Relaxed structures: SrZr0.75Hf0.25O3/Ba0.5Ca0.5ZrO3 on Ca0.5Pb0.5HfO3(001)

Each layer is strained to the substrate's lattice, and an alloy is one ordered cell. In a superlattice, the layers' middles were held while the interfaces relaxed.

A superlattice of the two layers (Ba5Ca6Hf3O72Sr13Zr21), relaxed in r2SCAN:
120
Lattice="5.727 0 0 0 5.727 0 0.0024 -0.0035 49.9302" pbc="T T T"
O 4.048 1.152 0.037
Zr 2.9 2.861 -0.002
Zr 0.01 5.724 -0.003
O 4.64 3.961 0.438
O 0.201 0.33 2.104
Ca 0.071 2.722 2.148
O 2.452 2.753 2.093
Ba 2.913 5.64 2.062
O 4.579 3.995 3.79
O 4.032 1.177 4.131
Zr 2.851 2.864 4.183
O 1.68 4.55 4.213
Zr 5.717 5.712 4.185
O 1.121 1.728 4.587
Ba 2.789 0.08 6.274
O 3.247 3.028 6.277
Ca 5.637 2.956 6.28
O 5.534 5.35 6.281
O 1.143 1.721 7.952
Zr 0 0 8.37
O 4.047 1.183 8.37
Zr 2.864 2.863 8.37
O 1.68 4.544 8.37
O 4.584 4.006 8.788
O 0.18 0.384 10.462
O 2.479 2.683 10.462
Ca 0.088 2.776 10.462
Ba 2.937 5.654 10.462
O 4.584 4.006 12.136
Zr 5.727 0 12.555
O 4.047 1.183 12.555
Zr 2.864 2.864 12.555
O 1.68 4.544 12.555
O 1.143 1.721 12.973
Ba 2.79 0.073 14.647
O 3.248 3.044 14.647
Ca 5.639 2.951 14.647
O 5.547 5.343 14.647
O 1.13 1.724 16.339
O 1.683 4.545 16.727
Zr 5.725 5.713 16.75
O 4.04 1.177 16.789
Zr 2.855 2.86 16.75
O 4.581 3.998 17.15
O 0.211 0.344 18.844
Ca 0.075 2.736 18.796
O 2.458 2.737 18.852
Ba 2.928 5.628 18.87
O 4.646 3.961 20.498
O 4.026 1.131 20.905
Zr 0.012 0.005 20.959
Zr 2.904 2.861 20.958
O 1.722 4.551 21.175
O 1.187 1.693 21.356
Sr 2.848 0.159 23.026
O 3.369 2.9 23.005
Ca 0.009 3.039 22.96
O 5.368 5.419 22.995
O 1.138 1.733 24.623
O 1.712 4.579 24.845
Zr 2.864 2.871 25.054
Zr 0.004 5.723 25.053
O 4.02 1.162 25.304
O 4.539 4.059 25.423
O 0.391 0.145 27.128
Sr 5.703 2.708 27.145
O 2.482 2.902 27.143
Sr 2.905 5.552 27.138
O 4.058 1.198 28.931
O 4.523 4.06 28.904
Zr 0.005 0.004 29.209
Hf 2.866 2.857 29.21
O 1.206 1.671 29.528
O 1.675 4.524 29.483
Sr 2.837 0.16 31.277
O 3.246 2.78 31.279
Sr 0.028 3.027 31.285
O 5.347 5.626 31.286
O 1.179 1.685 33.07
O 1.687 4.548 33.072
Zr 5.728 -0.001 33.368
Zr 2.864 2.862 33.368
O 4.042 1.177 33.664
O 4.55 4.039 33.666
O 0.39 0.093 35.439
Sr 5.701 2.697 35.445
O 2.48 2.953 35.448
Sr 2.892 5.56 35.445
O 4.057 1.2 37.213
O 4.525 4.054 37.211
Zr 0.001 -0.002 37.509
Hf 2.865 2.862 37.509
O 1.205 1.669 37.806
O 1.673 4.523 37.804
Sr 2.837 0.163 39.572
O 3.25 2.771 39.569
Sr 0.028 3.026 39.572
O 5.339 5.63 39.578
O 1.181 1.683 41.344
O 1.691 4.546 41.363
Zr 0.003 -0.002 41.648
Zr 2.869 2.858 41.648
O 4.043 1.17 41.939
O 4.555 4.035 41.949
O 0.388 0.11 43.72
Sr 5.712 2.693 43.721
O 2.489 2.925 43.728
Sr 2.898 5.559 43.733
O 4.062 1.191 45.543
O 4.533 4.048 45.464
Hf 2.872 2.863 45.788
Zr 0.011 5.708 45.789
O 1.69 4.527 46.029
O 1.218 1.657 46.114
Sr 2.846 0.152 47.835
O 3.242 2.875 47.849
Sr 0.037 2.986 47.879
O 5.379 5.54 47.864
O 1.235 1.636 49.622
O 1.709 4.53 49.682
